Relaxed structures: C2/c BiVO4(010) on Cmc21 K2S3(010)

2 cells of BiVO4(010) on 1 of K2S3(010), with [100] along [100]; the film is strained by +1.6% and +0.6% in the plane and −0.7% along its normal. The learned potential PET-MAD placed the film on the substrate, for up to three pairs of terminations. DFT then relaxed up to 6 Å on each side of the interface, with the rest of the substrate held and the rest of the film rigid, and the same atoms of each slab alone.

The interface (16 Bi, 16 K, 64 O, 24 S and 16 V atoms), relaxed in r2SCAN+rVV10:
136
Lattice="7.2722 0 0 0 7.3464 0 0 0 56" pbc="T T F"
K 7.259 7.215 6.971
K 3.628 2.218 7.123
S 1.964 4.879 7.571
S 5.305 4.864 7.579
S 3.638 6.049 8.006
S 7.269 2.369 8.924
S 1.675 1.192 9.369
S 5.589 1.197 9.365
K 0.001 5.654 9.966
K 3.631 3.748 10.24
K 3.636 0.01 11.708
K 0 2.042 12.007
S 1.663 4.859 12.556
S 5.609 4.859 12.556
S 0 6.037 13.006
S 3.636 2.363 13.877
S 1.973 1.186 14.328
S 5.3 1.186 14.328
K 3.636 5.715 14.876
K 0 3.683 15.176
K 0 0.01 16.643
K 3.636 2.042 16.943
S 1.973 4.859 17.491
S 5.3 4.859 17.491
S 3.636 6.037 17.942
S 0 2.363 18.813
S 1.663 1.186 19.263
S 5.609 1.186 19.263
K 0 5.715 19.812
K 3.656 3.687 20.073
K 3.576 7.341 21.524
K 7.199 1.967 21.959
S 1.755 4.787 22.363
S 5.678 4.848 22.371
S 0.108 5.976 22.847
S 2.046 0.985 24.069
S 3.683 2.243 24.069
K 3.896 5.732 24.715
S 5.294 1.319 25.033
K 0.263 3.63 25.011
O 5.973 5.039 26.822
O 2.813 1.576 27.24
O 0.16 2.158 27.191
O 3.392 5.719 27.208
Bi 5.069 1.764 27.824
V 4.891 5.475 27.989
V 1.469 1.872 28.186
Bi 1.366 5.574 28.277
O 5.435 7.058 28.685
O 1.787 3.43 29.001
O 4.679 4.075 29.002
O 1.068 0.362 29.058
O 2.759 5.878 29.93
O 3.533 1.449 29.964
O 6.5 2.244 29.971
O 7.192 5.189 29.964
V 3.103 0.038 30.841
Bi 6.762 0.076 30.831
Bi 3.27 3.676 30.815
V 6.841 3.693 30.856
O 4.492 6.959 31.726
O 1.728 0.424 31.783
O 0.925 3.312 31.793
O 5.456 4.072 31.79
O 6.346 1.469 32.846
O 3.624 2.233 32.846
O 2.71 5.143 32.846
O 7.26 5.906 32.846
Bi 1.344 1.848 33.793
V 4.983 1.85 33.794
V 1.347 5.523 33.794
Bi 4.98 5.521 33.793
O 4.59 0.397 34.692
O 5.378 3.304 34.693
O 0.954 4.07 34.692
O 1.742 6.978 34.693
O 7.194 1.466 35.675
O 2.769 2.233 35.679
O 3.557 5.14 35.675
O 6.405 5.906 35.679
Bi 3.161 0.02 36.574
V 6.799 0.015 36.577
V 3.163 3.688 36.577
Bi 6.797 3.694 36.574
O 5.437 0.401 37.522
O 4.526 3.306 37.522
O 1.801 4.074 37.522
O 0.89 6.979 37.522
O 2.71 1.469 38.586
O 7.26 2.233 38.587
O 6.346 5.143 38.586
O 3.624 5.906 38.587
V 1.347 1.85 39.534
Bi 4.98 1.848 39.533
Bi 1.344 5.521 39.533
V 4.983 5.523 39.534
O 0.954 0.397 40.432
O 1.742 3.304 40.434
O 4.59 4.07 40.432
O 5.378 6.978 40.434
O 3.557 1.466 41.416
O 6.405 2.233 41.42
O 7.194 5.14 41.416
O 2.769 5.906 41.42
V 3.163 0.015 42.317
Bi 6.797 0.02 42.315
Bi 3.161 3.694 42.315
V 6.799 3.688 42.317
O 1.801 0.401 43.263
O 0.89 3.306 43.262
O 5.437 4.074 43.263
O 4.526 6.979 43.262
O 6.332 1.453 44.347
O 2.696 5.126 44.347
O 3.634 2.25 44.378
O 7.27 5.923 44.378
V 4.987 1.833 45.301
Bi 1.337 1.862 45.313
V 1.351 5.507 45.301
Bi 4.973 5.535 45.313
O 4.589 0.37 46.177
O 5.356 3.34 46.191
O 0.953 4.043 46.177
O 1.72 7.013 46.191
O 7.094 1.531 47.087
O 3.458 5.204 47.087
O 2.752 2.122 47.175
O 6.388 5.795 47.175
V 6.806 0.008 48.006
Bi 6.687 3.65 47.967
V 3.17 3.681 48.006
Bi 3.051 7.323 47.967
O 4.583 3.427 48.894
O 0.947 7.1 48.894
O 5.577 0.324 49.023
O 1.941 3.997 49.023

The strained slab of C2/c BiVO4(010) alone (16 Bi, 64 O and 16 V atoms), relaxed in r2SCAN+rVV10:
96
Lattice="7.2722 0 0 0 7.3464 0 0 0 35.84" pbc="T T F"
O 0.127 2.139 6.967
O 3.763 5.812 6.967
O 2.777 1.573 7.081
O 6.413 5.246 7.081
V 1.368 1.819 7.97
Bi 4.893 1.791 8.011
Bi 1.257 5.465 8.011
V 5.004 5.492 7.97
O 0.952 0.254 8.8
O 4.588 3.928 8.8
O 1.653 3.344 8.895
O 5.29 7.017 8.895
O 3.559 1.48 9.78
O 6.415 2.172 9.794
O 7.195 5.154 9.78
O 2.779 5.846 9.794
V 6.824 3.643 10.664
Bi 3.169 3.667 10.656
V 3.188 7.316 10.664
Bi 6.805 7.34 10.656
O 1.839 0.385 11.591
O 0.891 3.261 11.622
O 5.475 4.059 11.591
O 4.527 6.934 11.622
O 6.364 1.443 12.71
O 3.642 2.207 12.711
O 2.728 5.117 12.71
O 0.005 5.88 12.711
Bi 1.361 1.822 13.658
V 5 1.824 13.658
V 1.364 5.497 13.658
Bi 4.998 5.495 13.658
O 4.607 0.37 14.556
O 5.396 3.278 14.558
O 0.971 4.044 14.556
O 1.76 6.951 14.558
O 7.211 1.44 15.54
O 2.786 2.207 15.544
O 3.575 5.114 15.54
O 6.422 5.88 15.544
V 3.18 3.662 16.441
Bi 6.814 3.667 16.439
Bi 3.178 7.341 16.439
V 6.816 7.335 16.441
O 5.454 0.375 17.387
O 4.543 3.28 17.386
O 1.818 4.048 17.387
O 0.907 6.953 17.386
O 2.728 1.443 18.451
O 0.005 2.207 18.451
O 6.364 5.117 18.451
O 3.642 5.88 18.451
V 1.364 1.824 19.399
Bi 4.998 1.822 19.398
Bi 1.361 5.495 19.398
V 5 5.497 19.399
O 0.971 0.37 20.297
O 1.76 3.278 20.298
O 4.607 4.044 20.297
O 5.396 6.951 20.298
O 3.575 1.44 21.281
O 6.422 2.207 21.284
O 7.211 5.114 21.281
O 2.786 5.88 21.284
Bi 3.178 3.667 22.179
V 6.816 3.662 22.182
V 3.18 7.335 22.182
Bi 6.814 7.341 22.179
O 1.818 0.375 23.127
O 0.907 3.28 23.127
O 5.454 4.048 23.127
O 4.543 6.953 23.127
O 6.349 1.427 24.212
O 3.651 2.224 24.243
O 2.713 5.1 24.212
O 0.015 5.897 24.243
Bi 1.354 1.836 25.178
V 5.004 1.807 25.166
V 1.368 5.481 25.166
Bi 4.991 5.509 25.178
O 4.606 0.344 26.042
O 0.97 4.017 26.042
O 5.374 3.314 26.056
O 1.738 6.987 26.056
O 7.111 1.505 26.952
O 2.769 2.096 27.04
O 3.475 5.178 26.952
O 6.405 5.769 27.04
Bi 6.705 3.624 27.831
Bi 3.068 7.297 27.831
V 3.187 3.655 27.871
V 6.823 7.328 27.871
O 4.601 3.401 28.759
O 0.964 7.074 28.759
O 5.595 0.298 28.888
O 1.958 3.971 28.888

The interface (16 Bi, 16 K, 64 O, 24 S and 16 V atoms), relaxed in r2SCAN+rVV10:
136
Lattice="7.2722 0 0 0 7.3464 0 0 0 56" pbc="T T F"
S 0.013 2.17 6.821
S 5.565 1.124 7.332
S 1.71 1.093 7.352
K 7.266 5.798 7.631
K 3.621 3.394 8.249
K 3.641 7.344 9.67
K 0.001 2.008 9.873
S 5.591 4.847 10.312
S 1.674 4.85 10.314
S 7.267 6.008 10.776
S 3.635 2.368 11.727
S 1.973 1.186 12.177
S 5.3 1.186 12.177
K 3.636 5.715 12.726
K 0 3.683 13.026
K 0 0.01 14.493
K 3.636 2.042 14.793
S 1.973 4.859 15.341
S 5.3 4.859 15.341
S 3.636 6.037 15.792
S 0 2.363 16.663
S 1.663 1.186 17.113
S 5.609 1.186 17.113
K 0 5.715 17.662
K 3.636 3.683 17.961
K 3.636 0.01 19.429
K 0 2.042 19.729
S 1.663 4.859 20.277
S 5.609 4.859 20.277
S 0.003 6.053 20.72
S 3.617 2.331 21.731
S 1.939 1.163 22.179
S 5.311 1.165 22.16
K 3.668 5.758 22.528
K 7.203 3.682 22.8
K 7.081 7.283 24.717
S 1.899 4.79 24.757
K 3.593 1.988 24.923
S 5.263 4.764 25.427
S 3.451 5.824 25.589
O 5.074 0.598 26.852
O 3.214 3.072 27.294
O 0.308 7.122 27.298
O 0.561 3.721 27.393
V 6.055 0.039 28.051
Bi 5.686 3.75 28.084
V 1.98 3.504 28.297
Bi 2.277 7.179 28.384
O 5.403 5.854 28.749
O 6.188 1.384 29.143
O 2.486 5.04 29.096
O 1.753 2.018 29.233
O 4.321 3.198 30.143
O 7.211 4.018 30.078
O 0.787 6.877 30.059
O 3.608 0.244 30.183
Bi 0.278 1.742 30.954
V 3.958 1.752 31.039
V 0.393 5.416 30.976
Bi 3.977 5.375 31.034
O 1.794 5.001 31.893
O 6.288 5.844 31.873
O 5.338 1.373 31.969
O 2.603 2.136 31.983
O 0.811 0.295 33.002
O 7.17 3.205 33.001
O 4.448 3.968 33.002
O 3.534 6.878 33.001
Bi 2.167 3.583 33.949
V 5.806 3.585 33.949
V 2.17 7.258 33.949
Bi 5.804 7.257 33.949
O 2.566 1.366 34.849
O 5.413 2.132 34.847
O 6.202 5.04 34.849
O 1.777 5.805 34.847
O 7.228 0.295 35.835
O 0.745 3.202 35.831
O 3.592 3.968 35.835
O 4.381 6.875 35.831
V 0.35 1.75 36.732
Bi 3.984 1.756 36.73
Bi 0.348 5.429 36.73
V 3.986 5.423 36.732
O 1.713 1.368 37.677
O 6.26 2.137 37.678
O 5.349 5.041 37.677
O 2.624 5.81 37.678
O 4.448 0.295 38.742
O 3.534 3.205 38.742
O 0.811 3.968 38.742
O 7.17 6.878 38.742
V 2.17 3.585 39.69
Bi 5.804 3.583 39.689
Bi 2.167 7.257 39.689
V 5.806 7.258 39.69
O 6.202 1.366 40.589
O 1.777 2.132 40.588
O 2.566 5.04 40.589
O 5.413 5.805 40.588
O 3.592 0.295 41.575
O 4.381 3.202 41.572
O 7.228 3.968 41.575
O 0.745 6.875 41.572
Bi 0.348 1.756 42.47
V 3.986 1.75 42.473
V 0.35 5.423 42.473
Bi 3.984 5.429 42.47
O 5.349 1.368 43.418
O 2.624 2.137 43.418
O 1.713 5.041 43.418
O 6.26 5.81 43.418
O 0.821 0.312 44.534
O 7.155 3.188 44.502
O 4.457 3.986 44.534
O 3.519 6.861 44.502
Bi 2.16 3.597 45.469
V 5.81 3.569 45.457
V 2.174 7.242 45.457
Bi 5.797 7.271 45.469
O 2.543 1.402 46.347
O 5.412 2.105 46.333
O 6.18 5.075 46.347
O 1.776 5.778 46.333
O 0.645 3.266 47.243
O 4.281 6.939 47.243
O 7.211 0.184 47.331
O 3.575 3.857 47.331
Bi 3.874 1.712 48.122
Bi 0.238 5.385 48.122
V 0.357 1.743 48.162
V 3.993 5.416 48.162
O 1.77 1.489 49.05
O 5.407 5.162 49.05
O 6.401 2.059 49.179
O 2.764 5.732 49.179

The interface (16 Bi, 16 K, 64 O, 24 S and 16 V atoms), relaxed in r2SCAN+rVV10:
136
Lattice="7.2722 0 0 0 7.3464 0 0 0 56" pbc="T T F"
K 7.259 7.215 6.958
K 3.628 2.218 7.11
S 1.964 4.879 7.558
S 5.305 4.864 7.566
S 3.638 6.049 7.994
S 7.269 2.369 8.911
S 1.675 1.192 9.356
S 5.589 1.197 9.352
K 0.001 5.654 9.954
K 3.631 3.748 10.227
K 3.636 0.01 11.695
K 0 2.042 11.994
S 1.663 4.859 12.543
S 5.609 4.859 12.543
S 0 6.037 12.993
S 3.636 2.363 13.864
S 1.973 1.186 14.315
S 5.3 1.186 14.315
K 3.636 5.715 14.863
K 0 3.683 15.163
K 0 0.01 16.63
K 3.636 2.042 16.93
S 1.973 4.859 17.479
S 5.3 4.859 17.479
S 3.636 6.037 17.929
S 0 2.363 18.8
S 1.663 1.186 19.25
S 5.609 1.186 19.25
K 0 5.715 19.799
K 3.632 3.678 20.09
K 3.637 7.296 21.504
K 0.11 1.992 21.895
S 5.572 4.803 22.351
S 1.659 4.849 22.498
S 7.213 5.986 22.882
S 5.218 1.081 23.886
S 3.551 2.284 24.007
S 2.022 1.123 24.838
K 7.093 3.485 24.928
K 3.707 5.798 24.879
O 5.889 2.214 26.924
O 1.484 3.395 27.047
O 2.097 6.045 27.044
O 5.2 6.823 27.019
Bi 1.778 1.165 27.654
V 5.383 0.949 27.868
V 1.726 4.754 28.028
Bi 5.334 4.715 28.16
O 3.764 1.446 28.528
O 0.173 5.126 28.814
O 3.17 4.361 28.949
O 6.694 0.69 28.974
O 1.266 2.53 29.843
O 4.957 6.088 29.832
O 5.684 3.272 29.86
O 2.139 6.852 29.863
Bi 7.16 6.619 30.731
Bi 3.467 2.801 30.774
V 7.135 2.847 30.765
V 3.5 6.442 30.774
O 3.91 0.52 31.648
O 6.774 1.417 31.692
O 0.247 4.215 31.702
O 3.124 5.015 31.69
O 2.093 2.43 32.687
O 4.941 3.196 32.691
O 5.729 6.103 32.687
O 1.304 6.869 32.691
V 1.699 0.978 33.588
Bi 5.333 0.984 33.586
Bi 1.697 4.657 33.586
V 5.335 4.652 33.588
O 3.062 0.596 34.533
O 0.337 1.365 34.534
O 6.698 4.269 34.533
O 3.973 5.038 34.534
O 4.882 2.433 35.598
O 2.16 3.196 35.598
O 1.246 6.106 35.598
O 5.796 6.87 35.598
V 3.519 2.813 36.546
Bi 7.152 2.812 36.545
Bi 3.516 6.485 36.545
V 7.155 6.487 36.546
O 0.278 0.595 37.446
O 3.126 1.36 37.444
O 3.914 4.268 37.446
O 6.762 5.033 37.444
O 5.729 2.43 38.428
O 1.304 3.196 38.431
O 2.093 6.103 38.428
O 4.941 6.869 38.431
Bi 1.697 0.984 39.326
V 5.335 0.978 39.329
V 1.699 4.652 39.329
Bi 5.333 4.657 39.326
O 6.698 0.596 40.274
O 3.973 1.365 40.274
O 3.062 4.269 40.274
O 0.337 5.038 40.274
O 1.246 2.433 41.339
O 5.796 3.196 41.339
O 4.882 6.106 41.339
O 2.16 6.87 41.339
Bi 3.516 2.812 42.286
V 7.155 2.813 42.287
V 3.519 6.487 42.287
Bi 7.152 6.485 42.286
O 3.914 0.595 43.186
O 6.762 1.36 43.185
O 0.278 4.268 43.186
O 3.126 5.033 43.185
O 2.087 2.372 44.188
O 4.949 3.264 44.227
O 5.723 6.045 44.188
O 1.313 6.937 44.227
V 1.722 0.986 45.128
V 5.359 4.659 45.128
Bi 5.333 0.966 45.154
Bi 1.697 4.639 45.154
O 3.132 0.584 46.028
O 6.768 4.257 46.028
O 0.26 1.365 46.051
O 3.896 5.038 46.051
O 2.052 3.103 46.954
O 5.688 6.776 46.954
O 5.079 2.37 47.084
O 1.443 6.043 47.084
Bi 7.212 2.656 47.857
V 3.536 2.829 47.906
Bi 3.576 6.329 47.857
V 7.172 6.502 47.906
O 0.15 0.613 48.76
O 3.787 4.287 48.76
O 3.19 1.632 48.943
O 6.827 5.306 48.943

The strained slab of C2/c BiVO4(010) alone (16 Bi, 64 O and 16 V atoms), relaxed in r2SCAN+rVV10:
96
Lattice="7.2722 0 0 0 7.3464 0 0 0 35.84" pbc="T T F"
O 5.704 2.139 6.922
O 2.068 5.811 6.922
O 1.468 3.156 7.098
O 5.105 6.83 7.099
V 5.363 0.937 7.953
Bi 1.687 1.114 8.001
V 1.727 4.61 7.952
Bi 5.323 4.787 8.001
O 3.821 1.401 8.781
O 0.185 5.074 8.78
O 6.86 0.663 8.899
O 3.223 4.336 8.898
O 1.373 2.407 9.799
O 5.768 3.194 9.824
O 5.009 6.081 9.799
O 2.132 6.867 9.824
Bi 3.568 2.805 10.701
V 7.181 2.788 10.721
V 3.545 6.461 10.721
Bi 7.204 6.479 10.7
O 3.959 0.506 11.623
O 0.323 4.18 11.623
O 6.815 1.404 11.66
O 3.179 5.077 11.66
O 2.145 2.408 12.671
O 4.993 3.175 12.674
O 5.781 6.082 12.671
O 1.357 6.848 12.674
V 1.75 0.957 13.572
Bi 5.385 0.962 13.569
Bi 1.748 4.636 13.569
V 5.387 4.63 13.572
O 3.114 0.574 14.517
O 0.389 1.343 14.517
O 6.75 4.247 14.517
O 4.025 5.016 14.517
O 4.934 2.411 15.582
O 2.212 3.175 15.582
O 1.298 6.085 15.582
O 5.848 6.848 15.582
V 3.571 2.792 16.529
Bi 7.204 2.79 16.529
Bi 3.568 6.463 16.529
V 7.207 6.465 16.529
O 0.33 0.573 17.429
O 3.178 1.339 17.428
O 3.966 4.246 17.429
O 6.814 5.012 17.428
O 5.781 2.408 18.411
O 1.357 3.175 18.415
O 2.145 6.082 18.411
O 4.993 6.848 18.415
Bi 1.748 0.962 19.31
V 5.387 0.957 19.312
V 1.75 4.63 19.312
Bi 5.385 4.636 19.31
O 6.75 0.574 20.258
O 4.025 1.343 20.258
O 3.114 4.247 20.258
O 0.389 5.016 20.258
O 1.298 2.411 21.322
O 5.848 3.175 21.323
O 4.934 6.085 21.322
O 2.212 6.848 21.323
Bi 3.568 2.79 22.269
V 7.207 2.792 22.27
V 3.571 6.465 22.27
Bi 7.204 6.463 22.269
O 3.966 0.573 23.17
O 6.814 1.339 23.168
O 0.33 4.246 23.17
O 3.178 5.012 23.168
O 2.139 2.351 24.172
O 5.001 3.243 24.21
O 5.775 6.024 24.172
O 1.365 6.916 24.21
Bi 5.385 0.945 25.137
V 1.774 0.964 25.111
Bi 1.749 4.618 25.137
V 5.41 4.638 25.111
O 3.184 0.562 26.011
O 0.312 1.343 26.034
O 6.82 4.235 26.011
O 3.948 5.016 26.034
O 2.104 3.082 26.937
O 5.74 6.755 26.937
O 5.131 2.349 27.068
O 1.495 6.022 27.068
Bi 7.264 2.635 27.841
Bi 3.628 6.308 27.841
V 3.588 2.807 27.889
V 7.224 6.48 27.889
O 0.202 0.592 28.743
O 3.838 4.265 28.743
O 3.242 1.611 28.926
O 6.879 5.284 28.926
